Relaxed point defects in AgIn3Se5 (C2221)

Each is one defect in a periodic cell, named by the atoms that it adds and removes. Nearby atoms may have rearranged, and its site needn't be the most stable one. Unless it was free, the lattice is the bulk crystal's, which may come from another functional.

One Ag vacancy (Ag7In24Se40, net moment 1 μB), relaxed in r2SCAN+rVV10:
71
Lattice="0 0 -11.755 0 11.7475 5.8775 14.6817 -14.6844 -17.6326" pbc="T T T"
In 12.899 -11.826 -26.58
Se 14.68 -10.372 -25.032
In 12.962 -8.907 -23.579
Se 11.539 -10.161 -21.9
Se 11.55 -4.251 -21.911
Se 8.926 -7.671 -21.701
In 12.936 -5.954 -20.655
In 12.928 -11.861 -20.636
Se 8.932 -4.077 -19.425
Se 11.517 -7.349 -19.1
Se 11.508 -1.48 -19.119
In 12.933 -8.931 -17.712
In 12.95 -3.015 -17.72
Ag 9.774 -5.7 -17.635
In 7.389 -2.906 -17.643
Ag 9.733 0.057 -17.574
Se 5.846 -4.645 -16.424
Se 14.676 -7.378 -16.226
Se 11.527 -10.062 -15.966
Se 8.969 -7.495 -15.996
Se 11.53 -4.205 -15.987
Se 8.945 -1.704 -15.918
In 12.911 -5.96 -14.784
In 7.386 -5.868 -14.682
Ag 4.888 -3.007 -14.746
In 7.363 -0.058 -14.616
Se 8.966 -4.233 -13.38
Se 11.522 -7.322 -13.169
Se 3.186 1.362 -13.142
Se 5.7 -1.316 -13.034
Se 11.552 -1.323 -13.045
Se 5.853 4.582 -13.004
Se 8.965 1.175 -12.929
In 12.972 -3.024 -11.862
In 7.375 -2.887 -11.785
In 7.383 2.903 -11.712
Ag 9.724 -5.877 -11.577
Se 8.962 -1.172 -10.567
Se 5.861 -4.589 -10.5
Se 5.711 1.317 -10.473
Se 3.187 -1.368 -10.383
Se 3.174 4.525 -10.388
Se 0.025 1.42 -10.324
In 7.364 0.068 -8.875
In 7.393 -5.871 -8.802
Ag 4.936 -2.896 -8.844
In 1.75 -0.004 -8.801
Ag 4.874 3.01 -8.772
In 1.702 5.862 -8.817
Se 8.942 1.714 -7.578
Se 3.177 7.217 -7.27
Se 5.852 -1.214 -7.174
Se 3.197 1.377 -7.247
Se 5.834 4.641 -7.086
In 1.762 2.947 -5.876
In 7.383 2.922 -5.854
In 1.769 8.8 -5.882
Se 5.856 1.213 -4.576
Se 3.197 -1.387 -4.516
Se 0.011 1.429 -4.463
Se 3.209 4.479 -4.476
Se 0.02 7.299 -4.454
In 1.751 -0.009 -2.956
Ag 4.924 2.903 -2.919
In 1.755 5.867 -2.932
Se 0.023 4.339 -1.529
Se 0.011 10.202 -1.517
Se 3.214 7.275 -1.418
In 1.759 2.929 0.003
In 1.762 8.787 0.001
Se 0.02 10.197 4.335
